Relaxed surfaces of CdS (P63mc)

Miller indices refer to the conventional cell with roughly a = 4.2 Å, c = 6.7 Å. A slab's termination, or an adsorbate's site, needn't be the most stable one. Unless it was free, the lattice is the bulk crystal's, which may come from another functional.

A (10-10) slab (6 Cd and 6 S atoms), relaxed in r2SCAN:
12
Lattice="4.1644 0 0 0 6.7651 0 0 0 22.7951" pbc="T T F"
S 2.082 2.585 6.987
Cd 2.082 0.309 7.796
Cd 0 3.278 8.21
S 0 5.857 8.473
S 0 2.452 10.691
Cd 0 6.667 10.929
Cd 2.082 3.284 11.866
S 2.082 5.835 12.104
S 2.082 2.475 14.322
Cd 2.082 6.66 14.585
Cd 0 3.691 14.999
S 0 5.968 15.808

A (10-10) slab with H added as an adsorbate (12 Cd, 1 H and 12 S atoms), relaxed in r2SCAN with the first 12 atoms held:
25
Lattice="4.1644 6.7651 0 -4.1644 6.7651 0 0 0 22.7951" pbc="T T F"
S -2.082 9.35 5.737
S 2.082 9.35 5.737
Cd -2.082 7.074 6.546
Cd 2.082 7.074 6.546
Cd 0 3.278 6.96
Cd 0 10.043 6.96
S 0 5.857 7.223
S 0 12.622 7.223
S 0 2.452 9.441
S 0 9.217 9.441
Cd 0 6.667 9.679
Cd 0 13.432 9.679
Cd -2.093 10.004 10.664
Cd 2.093 10.005 10.662
S -2.084 5.809 10.846
S 2.084 5.809 10.846
S -2.111 9.245 13.126
S 2.11 9.245 13.125
Cd -2.215 6.712 13.237
Cd 2.215 6.714 13.235
Cd 0 10.401 13.748
S -0.001 5.785 14.26
Cd -0.001 3.078 14.629
S -0.002 12.693 14.6
H -0.007 6.298 15.501

A (10-10) slab with H added as an adsorbate (12 Cd, 1 H and 12 S atoms, net moment 1 μB), relaxed in r2SCAN with the first 12 atoms held:
25
Lattice="4.1644 6.7651 0 -4.1644 6.7651 0 0 0 22.7951" pbc="T T F"
S -2.082 9.35 5.737
S 2.082 9.35 5.737
Cd -2.082 7.074 6.546
Cd 2.082 7.074 6.546
Cd 0 3.278 6.96
Cd 0 10.043 6.96
S 0 5.857 7.223
S 0 12.622 7.223
S 0 2.452 9.441
S 0 9.217 9.441
Cd 0 6.667 9.679
Cd 0 13.432 9.679
Cd -2.096 10.002 10.671
Cd 2.096 10 10.671
S -2.084 5.806 10.835
S 2.085 5.807 10.836
S -2.135 9.239 13.123
S 2.143 9.242 13.124
Cd -2.22 6.706 13.231
Cd 2.229 6.709 13.233
Cd 0.003 10.342 13.744
S 0.003 5.778 14.226
S 0.004 12.647 14.578
Cd 0.005 3.079 14.733
H -0.001 6.301 15.462

A (10-10) slab with H added as an adsorbate (12 Cd, 1 H and 12 S atoms), relaxed in r2SCAN with the first 12 atoms held:
25
Lattice="4.1644 6.7651 0 -4.1644 6.7651 0 0 0 22.7951" pbc="T T F"
S -2.082 9.35 5.737
S 2.082 9.35 5.737
Cd -2.082 7.074 6.546
Cd 2.082 7.074 6.546
Cd 0 3.278 6.96
Cd 0 10.043 6.96
S 0 5.857 7.223
S 0 12.622 7.223
S 0 2.452 9.441
S 0 9.217 9.441
Cd 0 6.667 9.679
Cd 0 13.432 9.679
Cd -2.076 10.001 10.669
Cd 2.074 9.999 10.67
S -2.075 5.808 10.84
S 2.077 5.808 10.839
H 0.015 11.781 12.947
S -2.051 9.244 13.138
S 2.067 9.249 13.144
Cd -1.945 6.717 13.244
Cd 1.973 6.723 13.245
Cd 0.011 3.648 13.769
S 0.013 12.409 14.137
S 0.012 5.948 14.601
Cd 0.007 9.693 14.733

A (10-10) slab with H added as an adsorbate (12 Cd, 1 H and 12 S atoms, net moment 1 μB), relaxed in r2SCAN with the first 12 atoms held:
25
Lattice="4.1644 6.7651 0 -4.1644 6.7651 0 0 0 22.7951" pbc="T T F"
S -2.082 9.35 5.737
S 2.082 9.35 5.737
Cd -2.082 7.074 6.546
Cd 2.082 7.074 6.546
Cd 0 3.278 6.96
Cd 0 10.043 6.96
S 0 5.857 7.223
S 0 12.622 7.223
S 0 2.452 9.441
S 0 9.217 9.441
Cd 0 6.667 9.679
Cd 0 13.432 9.679
Cd -2.072 10.001 10.671
Cd 2.072 10.002 10.673
S -2.075 5.809 10.834
S 2.075 5.808 10.832
H 0.002 11.787 12.929
S 2.024 9.245 13.132
S -2.03 9.251 13.134
Cd -1.944 6.727 13.243
Cd 1.94 6.72 13.242
Cd -0.006 3.59 13.756
S -0.001 12.432 14.109
S -0.003 5.898 14.582
Cd -0.002 9.736 14.82

A (10-10) slab with H added as an adsorbate (12 Cd, 1 H and 12 S atoms), relaxed in r2SCAN with the first 12 atoms held:
25
Lattice="4.1644 6.7651 0 -4.1644 6.7651 0 0 0 22.7951" pbc="T T F"
S -2.082 9.35 5.737
S 2.082 9.35 5.737
Cd -2.082 7.074 6.546
Cd 2.082 7.074 6.546
Cd 0 3.278 6.96
Cd 0 10.043 6.96
S 0 5.857 7.223
S 0 12.622 7.223
S 0 2.452 9.441
S 0 9.217 9.441
Cd 0 6.667 9.679
Cd 0 13.432 9.679
Cd -2.092 10.029 10.625
Cd 2.092 10.026 10.628
S -2.081 5.838 10.919
S 2.082 5.84 10.918
S -2.089 9.275 13.119
S 2.087 9.274 13.121
Cd -0.001 10.723 13.071
Cd -1.805 6.766 13.314
Cd 1.823 6.762 13.316
Cd -0.002 3.618 13.905
S 0.01 12.947 14.43
S 0.006 5.904 14.783
H 0.012 12.47 15.69

A (10-10) slab with H added as an adsorbate (12 Cd, 1 H and 12 S atoms), relaxed in r2SCAN with the first 12 atoms held:
25
Lattice="4.1644 6.7651 0 -4.1644 6.7651 0 0 0 22.7951" pbc="T T F"
S -2.082 9.35 5.737
S 2.082 9.35 5.737
Cd -2.082 7.074 6.546
Cd 2.082 7.074 6.546
Cd 0 3.278 6.96
Cd 0 10.043 6.96
S 0 5.857 7.223
S 0 12.622 7.223
S 0 2.452 9.441
S 0 9.217 9.441
Cd 0 6.667 9.679
Cd 0 13.432 9.679
Cd -2.063 10.144 10.514
Cd 2.076 10.033 10.661
S -2.074 5.821 10.883
S 2.085 5.867 10.889
H 0.543 1.662 12.198
S -2.559 9.017 12.855
S 1.991 9.171 13.096
Cd -2.075 6.455 13.424
Cd 2.134 6.597 13.403
Cd -0.221 3.692 13.925
Cd -0.102 10.273 14.143
S 0.035 5.956 14.667
S 0.007 12.705 14.684

A (10-10) slab with H added as an adsorbate (12 Cd, 1 H and 12 S atoms, net moment 1 μB), relaxed in r2SCAN with the first 12 atoms held:
25
Lattice="4.1644 6.7651 0 -4.1644 6.7651 0 0 0 22.7951" pbc="T T F"
S -2.082 9.35 5.737
S 2.082 9.35 5.737
Cd -2.082 7.074 6.546
Cd 2.082 7.074 6.546
Cd 0 3.278 6.96
Cd 0 10.043 6.96
S 0 5.857 7.223
S 0 12.622 7.223
S 0 2.452 9.441
S 0 9.217 9.441
Cd 0 6.667 9.679
Cd 0 13.432 9.679
Cd -2.054 10.168 10.499
Cd 2.065 10.018 10.692
S -2.074 5.811 10.863
S 2.085 5.884 10.888
H 0.694 1.645 12.113
S -2.476 8.986 12.832
S 1.938 9.208 13.13
Cd -2.055 6.387 13.417
Cd 2.134 6.632 13.414
Cd -0.176 3.617 13.881
S 0.056 5.883 14.642
Cd -0.031 10.224 14.631
S 0.017 12.737 14.664

A (10-10) slab (12 Cd and 12 S atoms), relaxed in r2SCAN with the first 12 atoms held:
24
Lattice="4.1644 6.7651 0 -4.1644 6.7651 0 0 0 22.7951" pbc="T T F"
S -2.082 9.35 5.737
S 2.082 9.35 5.737
Cd -2.082 7.074 6.546
Cd 2.082 7.074 6.546
Cd 0 3.278 6.96
Cd 0 10.043 6.96
S 0 5.857 7.223
S 0 12.622 7.223
S 0 2.452 9.441
S 0 9.217 9.441
Cd 0 6.667 9.679
Cd 0 13.432 9.679
Cd -2.082 10.049 10.619
Cd 2.083 10.049 10.618
S -2.083 5.835 10.855
S 2.083 5.835 10.855
S -2.082 9.239 13.074
S 2.083 9.239 13.074
Cd -2.078 6.658 13.339
Cd 2.078 6.659 13.339
Cd 0 3.686 13.766
Cd 0 10.452 13.756
S 0 5.967 14.564
S 0 12.731 14.556
